Relaxed crystal structures

Sc3ZrAs4 (Pm-3m), relaxed in r2SCAN:
{"group": "Pm-3m", "cell": {"a": 5.464}, "sites": [["Zr", "1a", 0, 0, 0], ["Sc", "3c", 0, 0.5, 0.5], ["As", "1b", 0.5, 0.5, 0.5], ["As", "3d", 0.5, 0, 0]]}

Zr2Tl2C (P-3m1), relaxed in r2SCAN:
{"group": "P-3m1", "cell": {"a": 3.436, "c": 9.757}, "sites": [["C", "1a", 0, 0, 0], ["Zr", "2d", "1/3", "2/3", 0.1227], ["Tl", "2d", "1/3", "2/3", 0.6245]]}

Sc3ZrAs4 (P4/mmm), relaxed in r2SCAN:
{"group": "P4/mmm", "cell": {"a": 3.865, "c": 10.926}, "sites": [["Zr", "1a", 0, 0, 0], ["Sc", "2h", 0.5, 0.5, 0.2513], ["Sc", "1b", 0, 0, 0.5], ["As", "1c", 0.5, 0.5, 0], ["As", "2g", 0, 0, 0.2498], ["As", "1d", 0.5, 0.5, 0.5]]}

Zr4Tl2C3 (R-3m), relaxed in r2SCAN:
{"group": "R-3m", "cell": {"a": 3.376, "c": 47.104}, "sites": [["C", "3a", 0, 0, 0], ["C", "6c", 0, 0, 0.2743], ["Zr", "6c", 0, 0, 0.3609], ["Zr", "6c", 0, 0, 0.0828], ["Tl", "6c", 0, 0, 0.4695]]}

Sc2Zr2Tl2C3 (P-3m1), relaxed in r2SCAN:
{"group": "P-3m1", "cell": {"a": 3.372, "c": 15.488}, "sites": [["C", "1a", 0, 0, 0], ["Zr", "2d", "1/3", "2/3", 0.0856], ["C", "2d", "1/3", "2/3", 0.8211], ["Sc", "2c", 0, 0, 0.2497], ["Tl", "2d", "1/3", "2/3", 0.4178]]}

Sc2Zr2Tl2C3 (R-3m), relaxed in r2SCAN:
{"group": "R-3m", "cell": {"a": 3.355, "c": 47.774}, "sites": [["C", "3a", 0, 0, 0], ["C", "6c", 0, 0, 0.2754], ["Zr", "6c", 0, 0, 0.3613], ["Sc", "6c", 0, 0, 0.0816], ["Tl", "6c", 0, 0, 0.4694]]}

Sc2Zr2Tl4C3 (P-3m1), relaxed in r2SCAN:
{"group": "P-3m1", "cell": {"a": 3.362, "c": 21.953}, "sites": [["C", "1a", 0, 0, 0], ["Zr", "2d", "1/3", "2/3", 0.0607], ["C", "2d", "1/3", "2/3", 0.8739], ["Sc", "2c", 0, 0, 0.1771], ["Tl", "2d", "1/3", "2/3", 0.2969], ["Tl", "2d", "1/3", "2/3", 0.5735]]}

Sc2Zr2Tl4C3 (P-3m1), relaxed in r2SCAN:
{"group": "P-3m1", "cell": {"a": 3.379, "c": 42.66}, "sites": [["Tl", "2d", "1/3", "2/3", 0.9701], ["Sc", "2c", 0, 0, 0.091], ["C", "2d", "1/3", "2/3", 0.1165], ["Zr", "2d", "1/3", "2/3", 0.8495], ["C", "2c", 0, 0, 0.1814], ["Zr", "2d", "1/3", "2/3", 0.2127], ["C", "2d", "1/3", "2/3", 0.7538], ["Sc", "2c", 0, 0, 0.2723], ["Tl", "2d", "1/3", "2/3", 0.3325], ["Tl", "2c", 0, 0, 0.3958], ["Tl", "2d", "1/3", "2/3", 0.4644]]}

Sc2Zr2Tl4C3 (R-3m), relaxed in r2SCAN:
{"group": "R-3m", "cell": {"a": 3.379, "c": 127.737}, "sites": [["Tl", "6c", 0, 0, 0.3234], ["Sc", "6c", 0, 0, 0.3633], ["C", "6c", 0, 0, 0.0386], ["Zr", "6c", 0, 0, 0.2834], ["C", "6c", 0, 0, 0.3936], ["Zr", "6c", 0, 0, 0.0707], ["C", "6c", 0, 0, 0.2515], ["Sc", "6c", 0, 0, 0.424], ["Tl", "6c", 0, 0, 0.1107], ["Tl", "6c", 0, 0, 0.4651], ["Tl", "6c", 0, 0, 0.1548]]}
